Relaxed surfaces of InVO2F4 (P-1)

Miller indices refer to the conventional cell with roughly a = 5.5 Å, b = 5.5 Å, c = 11.1 Å, alpha = 57.2°, beta = 57.2°, gamma = 57.2°. A slab's termination, or an adsorbate's site, needn't be the most stable one. Unless it was free, the lattice is the bulk crystal's, which may come from another functional.

A (001) slab (32 F, 8 In, 16 O and 8 V atoms), relaxed in r2SCAN+rVV10:
64
Lattice="5.4251 0 0 0.7188 9.0058 0 0 0 31.0429" pbc="T T F"
F 3.759 6.322 7.877
F 5.262 2.112 7.967
F 4.496 8.77 8.351
F 0.962 4.369 8.473
O 2.056 8.146 8.545
O 3.854 4.117 9.15
V 3.349 7.332 9.194
In 5.434 0.398 9.339
V 5.215 3.393 9.315
F 1.678 1.843 9.763
F 5.265 6.981 9.864
O 2.628 6.332 10.312
O 4.656 1.947 10.394
F 3.594 8.675 10.731
F 0.468 4.177 10.927
In 2.931 1.688 11.434
In 0.882 6.173 11.466
F 0.898 8.349 11.788
F 3.108 3.763 11.989
O 4.461 5.961 12.519
O 1.179 1.598 12.565
F 4.087 1.078 13.091
F 1.898 5.703 13.177
V 0.505 0.368 13.427
V 3.715 4.804 13.423
O 4.962 3.865 13.922
O 2.522 8.469 13.859
F 5.445 7.989 14.292
F 2.435 3.524 14.444
F 0.43 1.309 15.048
F 3.622 5.805 15.02
In 3.752 7.873 15.467
In 0.74 3.367 15.575
F 3.344 0.925 15.995
F 0.87 5.435 16.023
F 2.057 7.716 16.598
F 4.472 3.251 16.751
O 4.955 7.374 17.121
O 1.97 2.771 17.184
V 3.269 1.866 17.616
V 0.777 6.436 17.62
F 2.594 5.537 17.866
F 5.112 1.156 17.952
O 2.595 0.636 18.478
O 5.456 5.279 18.524
F 1.384 7.477 19.054
F 3.594 2.89 19.255
In 0.842 0.546 19.609
In 3.61 5.067 19.577
F 4.024 7.062 20.116
F 0.898 2.565 20.312
O 4.543 0.287 20.649
O 1.865 4.907 20.731
F 4.652 4.259 21.179
F 2.095 0.391 21.28
In 3.764 1.836 21.704
V 4.702 7.847 21.727
V 1.143 3.907 21.848
O 0.638 7.123 21.893
O 2.437 3.094 22.498
F 3.53 6.87 22.57
F 5.421 2.47 22.692
F 3.936 0.121 23.076
F 0.733 4.918 23.165

A (001) slab (32 F, 8 In, 16 O and 8 V atoms), relaxed in r2SCAN+rVV10 with the first 30 atoms held:
64
Lattice="5.4251 0 0 0.7188 9.0058 0 0 0 31.0429" pbc="T T F"
F 0.239 2.049 11.93
F 3.311 6.552 11.93
F 1.38 4.352 12.554
F 4.452 8.855 12.554
O 4.277 3.94 13.029
O 1.923 8.443 13.029
V 5.561 3.051 13.523
V 3.208 7.554 13.523
F 1.969 2.236 13.855
F 5.041 6.739 13.855
O 4.861 1.871 14.437
O 2.508 6.374 14.437
F 0.587 4.134 15.004
F 3.659 8.636 15.004
In 3.068 1.684 15.521
In 0.714 6.187 15.521
F 3.195 3.738 16.039
F 0.841 8.241 16.039
O 1.274 1.497 16.606
O 4.346 6 16.606
F 4.166 1.132 17.188
F 1.813 5.635 17.188
V 0.574 0.317 17.52
V 3.646 4.82 17.52
O 4.93 3.931 18.013
O 2.577 8.434 18.013
F 2.402 3.519 18.489
F 5.474 8.022 18.489
F 0.471 1.319 19.113
F 3.543 5.822 19.113
F 1.658 4.384 6.992
F 2.532 0.297 7.719
V 1.585 5.435 8.342
O 2.842 6.481 8.332
F 5.548 6.464 8.259
O 3.674 2.53 8.496
V 2.924 1.291 9.097
F 1.241 1.814 9.399
O 4.191 0.106 9.708
O 1.666 4.607 9.744
In 4.124 7.145 9.881
F 4.33 5.021 10.135
F 2.496 8.505 10.27
F 3.11 2.112 10.998
F 5.87 6.988 11.005
In 0.052 0.047 11.351
In 2.987 4.121 11.367
In 0.795 3.75 19.676
In 3.73 7.824 19.692
F 3.337 0.884 20.038
F 0.672 5.759 20.045
F 2.005 8.372 20.773
F 4.877 2.85 20.908
In 5.083 0.726 21.162
O 2.116 3.265 21.299
O 5.016 7.765 21.335
F 2.541 6.058 21.643
V 0.858 6.58 21.946
O 5.533 5.342 22.547
O 0.94 1.391 22.711
V 2.197 2.436 22.7
F 3.659 1.407 22.784
F 1.25 7.574 23.324
F 2.124 3.487 24.051

A (001) slab (48 F, 12 In, 24 O and 12 V atoms), relaxed in r2SCAN+rVV10 with the first 38 atoms held:
96
Lattice="5.4251 0 0 0.7188 9.0058 0 0 0 39.2843" pbc="T T F"
F 0.587 4.134 15.004
F 3.659 8.636 15.004
In 3.068 1.684 15.521
In 0.714 6.187 15.521
F 3.195 3.738 16.039
F 0.841 8.241 16.039
O 1.274 1.497 16.606
O 4.346 6 16.606
F 4.166 1.132 17.188
F 1.813 5.635 17.188
V 0.574 0.317 17.52
V 3.646 4.82 17.52
O 4.93 3.931 18.013
O 2.577 8.434 18.013
F 2.402 3.519 18.489
F 5.474 8.022 18.489
F 0.471 1.319 19.113
F 3.543 5.822 19.113
In 0.71 3.368 19.642
In 3.782 7.871 19.642
F 3.303 0.914 20.171
F 0.95 5.417 20.171
F 4.443 3.218 20.796
F 2.09 7.721 20.796
O 1.915 2.806 21.271
O 4.987 7.309 21.271
V 3.199 1.917 21.765
V 0.846 6.42 21.765
F 5.032 1.101 22.097
F 2.679 5.604 22.097
O 2.499 0.736 22.678
O 5.571 5.239 22.678
F 3.651 2.999 23.246
F 1.297 7.502 23.246
In 0.706 0.55 23.763
In 3.778 5.052 23.763
F 0.833 2.603 24.28
F 3.905 7.106 24.28
F 1.691 4.292 6.962
F 2.339 0.224 7.74
V 1.64 5.315 8.337
F 5.609 6.354 8.278
O 2.915 6.333 8.355
O 3.524 2.405 8.498
V 2.861 1.131 9.127
O 4.188 0.004 9.621
F 1.135 1.576 9.619
O 1.676 4.459 9.726
In 4.195 6.985 9.933
F 4.361 4.863 10.181
F 2.575 8.338 10.232
F 3.141 2.012 11.01
F 5.959 6.969 10.986
In 0.139 0.091 11.201
In 2.933 4.031 11.399
F 3.297 6.411 11.899
F 0.314 2.049 11.984
F 4.581 8.722 12.465
F 1.321 4.35 12.577
O 2.038 8.508 12.908
O 4.237 3.871 13.037
V 3.244 7.571 13.485
V 5.543 3.036 13.565
F 1.991 2.263 13.857
F 5.012 6.684 13.871
O 2.465 6.431 14.389
O 4.88 1.834 14.472
O 1.966 4.903 24.813
O 4.38 0.306 24.896
F 1.833 0.053 25.414
F 4.854 4.474 25.428
V 1.302 3.701 25.719
V 4.32 8.172 25.799
O 2.608 2.865 26.247
O 5.526 7.235 26.376
F 5.524 2.387 26.707
F 2.983 7.02 26.82
F 1.106 4.688 27.301
F 3.549 0.326 27.385
In 3.912 2.706 27.886
In 1.282 6.645 28.083
F 3.705 4.724 28.275
F 1.605 8.773 28.298
F 2.484 1.873 29.103
F 4.989 7.404 29.052
In 3.369 8.758 29.351
O 5.17 2.278 29.559
F 5.71 5.161 29.665
O 2.657 6.732 29.663
V 3.984 5.605 30.157
O 3.322 4.332 30.787
O 3.93 0.404 30.929
V 5.206 1.421 30.948
F 1.236 0.383 31.007
F 4.506 6.513 31.544
F 5.154 2.444 32.322
